Relaxed structures: C2/m As2Te3(100) on Fm-3m NaCl(100)

2 cells of As2Te3(100) on 5 of NaCl(100), with [010] along [011]; the film is strained by −2.1% and −2.4% in the plane and +2.0% along its normal. The learned potential PET-MAD placed the film on the substrate, for up to three pairs of terminations. DFT then relaxed up to 6 Å on each side of the interface, with the rest of the substrate held and the rest of the film rigid, and the same atoms of each slab alone.

The interface (32 As, 35 Cl, 35 Na and 48 Te atoms), relaxed in r2SCAN+rVV10:
150
Lattice="3.9255 0 0 0 19.6273 0 0 0 64" pbc="T T F"
Cl 1.966 1.96 7.739
Cl 1.966 5.886 7.739
Cl 1.966 9.811 7.739
Cl 1.966 13.737 7.739
Cl 1.966 17.662 7.739
Na 0.003 -0.001 7.845
Na 0.003 3.924 7.845
Na 0.003 7.85 7.845
Na 0.003 11.775 7.845
Na 0.003 15.701 7.845
Cl 0.003 -0.001 10.584
Na 1.974 1.968 10.553
Cl 0.003 3.925 10.584
Na 1.974 5.893 10.553
Cl 0.003 7.85 10.584
Na 1.974 9.819 10.553
Cl 0.003 11.776 10.584
Na 1.974 13.744 10.553
Cl 0.003 15.701 10.584
Na 1.974 17.669 10.553
Na 0 0 13.351
Cl 1.963 1.963 13.351
Na 0 3.925 13.351
Cl 1.963 5.888 13.351
Na 0 7.851 13.351
Cl 1.963 9.814 13.351
Na 0 11.776 13.351
Cl 1.963 13.739 13.351
Na 0 15.702 13.351
Cl 1.963 17.665 13.351
Cl 0 0 16.127
Na 1.963 1.963 16.127
Cl 0 3.925 16.127
Na 1.963 5.888 16.127
Cl 0 7.851 16.127
Na 1.963 9.814 16.127
Cl 0 11.776 16.127
Na 1.963 13.739 16.127
Cl 0 15.702 16.127
Na 1.963 17.665 16.127
Na 0 0 18.903
Cl 1.963 1.963 18.903
Na 0 3.925 18.903
Cl 1.963 5.888 18.903
Na 0 7.851 18.903
Cl 1.963 9.814 18.903
Na 0 11.776 18.903
Cl 1.963 13.739 18.903
Na 0 15.702 18.903
Cl 1.963 17.665 18.903
Cl 0.012 -0.001 21.636
Na 1.976 1.982 21.681
Cl 0.013 3.937 21.673
Na 1.977 5.89 21.715
Cl 0.014 7.837 21.66
Na 1.977 9.808 21.663
Cl 0.014 11.788 21.672
Na 1.976 13.743 21.739
Cl 0.012 15.702 21.71
Na 1.975 17.653 21.714
Na 0.02 0.024 24.314
Cl 1.988 1.998 24.449
Na 0.024 3.938 24.436
Na 0.028 7.824 24.416
Cl 1.996 9.768 24.388
Na 0.026 11.783 24.42
Cl 1.986 5.885 24.544
Na 0.02 15.709 24.5
Cl 1.983 17.688 24.53
Cl 1.984 13.738 24.576
Te 0.08 10.321 27.426
Te 0.085 0.303 27.479
As 2.049 1.784 28.585
As 2.046 11.712 28.642
Te 2.053 6.959 28.798
Te 2.051 16.748 28.827
As 0.087 8.648 29.921
As 0.087 18.414 29.962
Te 0.09 3.956 30.264
Te 0.088 13.795 30.298
Te 2.05 0.662 30.961
Te 2.05 10.495 30.974
As 2.054 5.799 31.28
As 2.053 15.611 31.345
Te 0.09 7.496 32.383
Te 0.088 17.289 32.462
As 0.093 2.775 32.618
As 0.093 12.581 32.632
Te 2.054 4.215 33.824
Te 2.054 14.028 33.824
Te 2.047 0.02 34.833
Te 2.047 9.834 34.833
As 0.084 1.401 36.076
As 0.084 11.215 36.076
Te 0.079 6.479 36.255
Te 0.079 16.292 36.255
As 2.046 8.155 37.35
As 2.046 17.969 37.35
Te 2.029 3.444 37.684
Te 2.029 13.258 37.684
Te 0.088 0.186 38.421
Te 0.088 10 38.421
As 0.069 5.299 38.743
As 0.069 15.113 38.743
Te 2.032 6.98 39.843
Te 2.032 16.793 39.843
As 2.053 2.247 40.024
As 2.053 12.06 40.024
Te 0.092 3.635 41.27
Te 0.092 13.449 41.27
Te 0.085 9.254 42.279
Te 0.085 19.068 42.279
As 2.046 0.821 43.522
As 2.046 10.635 43.522
Te 2.041 5.899 43.7
Te 2.041 15.713 43.7
As 0.083 7.575 44.796
As 0.083 17.389 44.796
Te 0.066 2.865 45.129
Te 0.066 12.678 45.129
Te 2.05 9.42 45.867
Te 2.05 19.234 45.867
As 2.032 4.72 46.189
As 2.032 14.533 46.189
Te 0.07 6.4 47.288
Te 0.07 16.214 47.288
As 0.09 1.667 47.47
As 0.09 11.481 47.47
Te 2.054 3.055 48.715
Te 2.054 12.869 48.715
Te 2.047 8.675 49.725
Te 2.047 18.488 49.725
As 0.084 0.242 50.968
As 0.084 10.056 50.968
Te 0.082 5.319 51.166
Te 0.082 15.133 51.166
As 2.047 7.017 52.267
As 2.047 16.83 52.267
Te 2.047 2.334 52.673
Te 2.047 12.148 52.673
Te 0.086 8.854 53.306
Te 0.086 18.667 53.306
As 0.083 4.213 53.674
As 0.083 14.026 53.674
Te 2.049 5.918 54.776
Te 2.049 15.732 54.776
As 2.047 1.2 55.044
As 2.047 11.014 55.044
Te 0.08 2.624 56.242
Te 0.08 12.438 56.242

The strained slab of C2/m As2Te3(100) alone (32 As and 48 Te atoms), relaxed in r2SCAN+rVV10:
80
Lattice="3.9255 0 0 0 19.6273 0 0 0 43.2" pbc="T T F"
Te 0.096 0.385 7.187
Te 0.095 10.197 7.189
As 2.058 1.809 8.371
As 2.057 11.623 8.371
Te 2.059 6.918 8.63
Te 2.06 16.73 8.63
As 0.096 8.612 9.719
As 0.097 18.426 9.717
Te 0.098 3.946 10.096
Te 0.099 13.759 10.094
Te 2.061 0.66 10.737
Te 2.06 10.474 10.737
As 2.061 5.784 11.122
As 2.061 15.596 11.121
Te 0.097 7.489 12.21
Te 0.098 17.302 12.207
As 0.102 2.756 12.442
As 0.102 12.572 12.441
Te 2.065 4.192 13.647
Te 2.065 14.005 13.647
Te 2.058 9.811 14.656
Te 2.058 19.624 14.656
As 0.094 1.378 15.899
As 0.094 11.192 15.899
Te 0.089 6.456 16.078
Te 0.089 16.269 16.078
As 2.056 8.132 17.173
As 2.056 17.946 17.173
Te 2.039 3.421 17.507
Te 2.039 13.235 17.507
Te 0.098 0.163 18.244
Te 0.098 9.977 18.244
As 0.079 5.276 18.567
As 0.079 15.09 18.567
Te 2.042 6.957 19.666
Te 2.042 16.77 19.666
As 2.063 2.224 19.847
As 2.063 12.037 19.847
Te 0.102 3.612 21.093
Te 0.102 13.426 21.093
Te 0.095 9.231 22.102
Te 0.095 19.045 22.102
As 2.057 0.798 23.345
As 2.057 10.612 23.345
Te 2.052 5.876 23.523
Te 2.052 15.69 23.523
As 0.093 7.553 24.619
As 0.093 17.366 24.619
Te 0.077 2.842 24.952
Te 0.077 12.655 24.952
Te 2.061 9.397 25.69
Te 2.061 19.211 25.69
As 2.042 4.697 26.012
As 2.042 14.51 26.012
Te 0.08 6.377 27.112
Te 0.08 16.191 27.112
As 0.101 1.644 27.293
As 0.101 11.458 27.293
Te 2.065 3.033 28.539
Te 2.065 12.846 28.539
Te 2.058 8.652 29.548
Te 2.058 18.465 29.548
As 0.094 0.219 30.791
As 0.094 10.033 30.791
Te 0.092 5.296 30.989
Te 0.092 15.11 30.989
As 2.058 6.994 32.09
As 2.058 16.807 32.09
Te 2.057 2.311 32.496
Te 2.057 12.125 32.496
Te 0.096 8.831 33.129
Te 0.096 18.644 33.129
As 0.093 4.189 33.497
As 0.093 14.003 33.497
Te 2.059 5.895 34.599
Te 2.059 15.709 34.599
As 2.058 1.177 34.867
As 2.058 10.991 34.867
Te 0.09 2.601 36.066
Te 0.09 12.415 36.066
